Relaxed crystal structures

LiMnCrF6 (P321), relaxed in r2SCAN+U:
{"group": "P321", "cell": {"a": 8.671, "c": 4.723}, "sites": [["Mn", "3e", 0.3623, 0, 0], ["Li", "3f", 0.7037, 0, 0.5], ["Cr", "1a", 0, 0, 0], ["Cr", "2d", "1/3", "2/3", 0.502], ["F", "6g", 0.1116, 0.8995, 0.7754], ["F", "6g", 0.4198, 0.543, 0.7283], ["F", "6g", 0.2321, 0.778, 0.2786]]}

CrF2 (P21/c), relaxed in HSE06:
{"group": "P2_1/n", "cell": {"a": 4.779, "b": 4.725, "c": 3.595, "beta": 98.52}, "sites": [["Cr", "2a", 0, 0, 0], ["F", "4e", 0.296, 0.2969, 0.0569]]}

Cr2OF3 (C2/c), relaxed in r2SCAN+U:
{"group": "C2/c", "cell": {"a": 7.055, "b": 6.505, "c": 6.097, "beta": 95.13}, "sites": [["Cr", "4a", 0, 0, 0], ["Cr", "4e", 0, 0.4761, 0.25], ["O", "4e", 0, 0.1818, 0.25], ["F", "4e", 0, 0.7965, 0.25], ["F", "8f", 0.2768, -0.0038, 0.0249]]}

LiCr2F6 (P321), relaxed in r2SCAN+U:
{"group": "P321", "cell": {"a": 8.66, "c": 4.732}, "sites": [["Cr", "3e", 0.3514, 0, 0], ["Li", "3f", 0.6916, 0, 0.5], ["Cr", "1a", 0, 0, 0], ["Cr", "2d", "1/3", "2/3", 0.5312], ["F", "6g", 0.115, 0.9002, 0.7803], ["F", "6g", 0.4307, 0.5488, 0.7582], ["F", "6g", 0.2237, 0.769, 0.3119]]}

LiCrVF6 (P321), relaxed in r2SCAN+U:
{"group": "P321", "cell": {"a": 8.648, "c": 4.604}, "sites": [["V", "3e", 0.3558, 0, 0], ["Li", "3f", 0.6969, 0, 0.5], ["Cr", "1a", 0, 0, 0], ["Cr", "2d", "1/3", "2/3", 0.5089], ["F", "6g", 0.113, 0.899, 0.7723], ["F", "6g", 0.4193, 0.5397, 0.7385], ["F", "6g", 0.2341, 0.7819, 0.2799]]}

CuCr2F8 (P21/c), relaxed in r2SCAN+U:
{"group": "P2_1/c", "cell": {"a": 5.415, "b": 4.736, "c": 10.917, "beta": 95.2}, "sites": [["Cu", "2a", 0, 0, 0], ["Cr", "4e", 0.7489, 0.9184, 0.2517], ["F", "4e", 0.7458, 0.107, 0.0989], ["F", "4e", 0.7713, 0.7308, 0.4054], ["F", "4e", -0.0127, 0.6692, 0.1853], ["F", "4e", 0.5153, 0.176, 0.3103]]}

Li3Cr5NbF18 (P321), relaxed in r2SCAN+U:
{"group": "P321", "cell": {"a": 8.832, "c": 4.668}, "sites": [["Cr", "3e", 0.3569, 0, 0], ["Li", "3f", 0.6773, 0, 0.5], ["Nb", "1a", 0, 0, 0], ["Cr", "2d", "1/3", "2/3", 0.5223], ["F", "6g", 0.1266, 0.8915, 0.7743], ["F", "6g", 0.4313, 0.5517, 0.7501], ["F", "6g", 0.2222, 0.7629, 0.2997]]}

Li3Cr5MoF18 (P321), relaxed in r2SCAN+U:
{"group": "P321", "cell": {"a": 8.801, "c": 4.68}, "sites": [["Cr", "3e", 0.3547, 0, 0], ["Li", "3f", 0.6786, 0, 0.5], ["Mo", "1a", 0, 0, 0], ["Cr", "2d", "1/3", "2/3", 0.525], ["F", "6g", 0.124, 0.892, 0.7727], ["F", "6g", 0.4324, 0.5519, 0.7523], ["F", "6g", 0.2223, 0.7636, 0.3025]]}

CrVF4 (P21/c), relaxed in r2SCAN+U:
{"group": "P2_1/c", "cell": {"a": 5.039, "b": 5.234, "c": 5.339, "beta": 86.74}, "sites": [["Cr", "2a", 0, 0, 0], ["V", "2d", 0.5, 0, 0.5], ["F", "4e", 0.3321, 0.3296, 0.335], ["F", "4e", 0.1641, 0.6775, 0.8828]]}

MnCrF6 (P-1), relaxed in r2SCAN+U:
{"group": "P-1", "cell": {"a": 4.903, "b": 4.936, "c": 5.237, "alpha": 62.67, "beta": 89.81, "gamma": 61.39}, "sites": [["Mn", "1a", 0, 0, 0], ["Cr", "1f", 0.5, 0, 0.5], ["F", "2i", 0.1221, 0.1258, 0.2479], ["F", "2i", 0.2462, 0.1322, 0.7521], ["F", "2i", 0.3939, 0.4774, 0.2603]]}

LiFeCrF6 (Cmmm), relaxed in r2SCAN+U:
{"group": "Cmmm", "cell": {"a": 6.554, "b": 6.561, "c": 9.396}, "sites": [["Cr", "2a", 0, 0, 0], ["Fe", "4k", 0, 0, 0.3251], ["Cr", "2c", 0.5, 0, 0.5], ["Li", "4l", 0, 0.5, 0.1435], ["F", "8n", 0, 0.1964, 0.154], ["F", "4j", 0, 0.2078, 0.5], ["F", "4g", 0.2894, 0, 0], ["F", "8o", 0.3054, 0, 0.3475]]}

Fe2CrF7 (C2/m), relaxed in r2SCAN+U:
{"group": "C2/m", "cell": {"a": 5.016, "b": 21.487, "c": 4.601, "beta": 88.1}, "sites": [["Fe", "4h", 0.5, 0.0684, 0.5], ["Fe", "4h", 0.5, 0.2096, 0.5], ["Cr", "4g", 0, 0.1484, 0], ["F", "4i", 0.3325, 0, 0.2823], ["F", "8j", 0.8216, 0.0919, 0.2441], ["F", "8j", 0.3111, 0.1504, 0.2372], ["F", "8j", 0.849, 0.2164, 0.2463]]}

LiCrVF6 (P-31c), relaxed in r2SCAN+U:
{"group": "P-31c", "cell": {"a": 4.999, "c": 9.024}, "sites": [["V", "2b", 0, 0, 0], ["Li", "2c", "1/3", "2/3", 0.25], ["Cr", "2d", "2/3", "1/3", 0.25], ["F", "12i", 0.3484, 0.0106, 0.1325]]}

LiCrVF6 (P-31c), relaxed in r2SCAN+U:
{"group": "P-31c", "cell": {"a": 4.993, "c": 8.857}, "sites": [["Li", "2c", "1/3", "2/3", 0.25], ["Cr", "2b", 0, 0, 0], ["V", "2d", "2/3", "1/3", 0.25], ["F", "12i", 0.0101, 0.3247, 0.1242]]}

LiCrVF6 (P-31c), relaxed in HSE06:
{"group": "P-31c", "cell": {"a": 5.01, "c": 8.897}, "sites": [["Li", "2c", "1/3", "2/3", 0.25], ["Cr", "2b", 0, 0, 0], ["V", "2d", "2/3", "1/3", 0.25], ["F", "12i", 0.008, 0.32, 0.1236]]}
